Relaxed structures: InAs/Al0.5625Ga0.4375P0.1875Sb0.8125 on InP(001)

Each layer is strained to the substrate's lattice, and an alloy is one quasirandom cell.

A superlattice of the two layers (Al15As24Ga9In24P4Sb20), relaxed in r2SCAN:
96
Lattice="8.3226 0 0 0 8.3226 0 0 0 37.2819" pbc="T T T"
In 0 4.26 0.703
In 0 8.225 0.7
In 4.157 0.009 0.854
In 4.157 4.149 0.854
As 6.284 4.176 2.348
As 6.284 8.307 2.347
As 2.035 4.174 2.351
As 2.034 8.31 2.35
In 2.039 2.08 3.912
In 6.281 2.08 3.907
In 2.074 6.242 3.941
In 6.246 6.242 3.94
As 4.161 2.081 5.449
As 8.32 2.081 5.527
As 4.16 6.242 5.502
As 8.321 6.242 5.518
In 4.16 0.015 7.057
In 4.16 4.147 7.057
In 8.321 4.165 7.089
In 8.322 8.319 7.089
As 2.088 0.002 8.647
As 6.233 0.002 8.647
As 2.088 4.161 8.647
As 6.233 4.161 8.648
In 2.081 2.081 10.221
In 6.24 2.081 10.221
In 2.083 6.243 10.222
In 6.239 6.243 10.222
As -0.001 2.081 11.793
As 4.161 2.082 11.791
As -0.001 6.244 11.803
As 4.161 6.243 11.799
In -0.001 0.007 13.379
In 4.161 0.004 13.366
In -0.001 4.156 13.375
In 4.161 4.16 13.366
As 2.088 0.013 14.947
As 6.234 0.015 14.949
As 6.236 4.15 14.946
As 2.086 4.151 14.945
In 2.109 2.084 16.538
In 6.215 2.084 16.542
In 2.086 6.242 16.499
In 6.237 6.242 16.498
As 0.003 2.08 18.091
As 0 6.247 18.082
As 4.162 6.244 18.1
As 4.16 2.091 18.181
Al -0.001 0.003 19.422
Al 8.321 4.163 19.406
Ga 4.161 4.21 19.514
Al 4.162 8.291 19.484
Sb 6.279 4.188 21.048
Sb 2.043 4.185 21.05
Sb 2.051 8.298 21.055
Sb 6.272 8.293 21.054
Al 2.082 2.082 22.609
Al 6.245 2.082 22.603
Ga 1.946 6.24 22.674
Al 6.409 6.239 22.694
P 0.017 6.235 24.112
Sb 4.159 6.243 24.1
Sb 0.002 2.09 24.198
Sb 4.164 2.08 24.206
Ga 0.006 4.344 25.591
Al 0.005 8.13 25.573
Ga 4.159 4.215 25.712
Ga 4.158 8.269 25.719
Sb 2.055 4.242 27.23
Sb 6.272 4.259 27.218
Sb 2.053 8.242 27.237
Sb 6.273 8.223 27.226
Ga 2.057 2.084 28.674
Al 6.262 2.083 28.659
Ga 2.09 6.24 28.932
Al 6.234 6.239 28.963
Sb 4.153 2.09 30.247
P 0.003 6.243 30.22
P 4.156 6.231 30.239
Sb 0.003 2.079 30.253
Al 0.003 4.334 31.631
Al 0.002 8.149 31.64
Ga 4.153 4.338 31.693
Al 4.152 8.131 31.669
Sb 6.264 4.254 33.247
Sb 6.257 8.221 33.248
Sb 2.054 4.252 33.259
Sb 2.058 8.224 33.262
Al 2.089 2.077 34.722
Al 6.23 2.077 34.707
Ga 1.938 6.238 34.97
Al 6.404 6.239 34.978
Sb 4.163 2.079 36.309
Sb 8.317 2.084 36.28
P 0.009 6.241 36.369
Sb 4.16 6.24 36.369
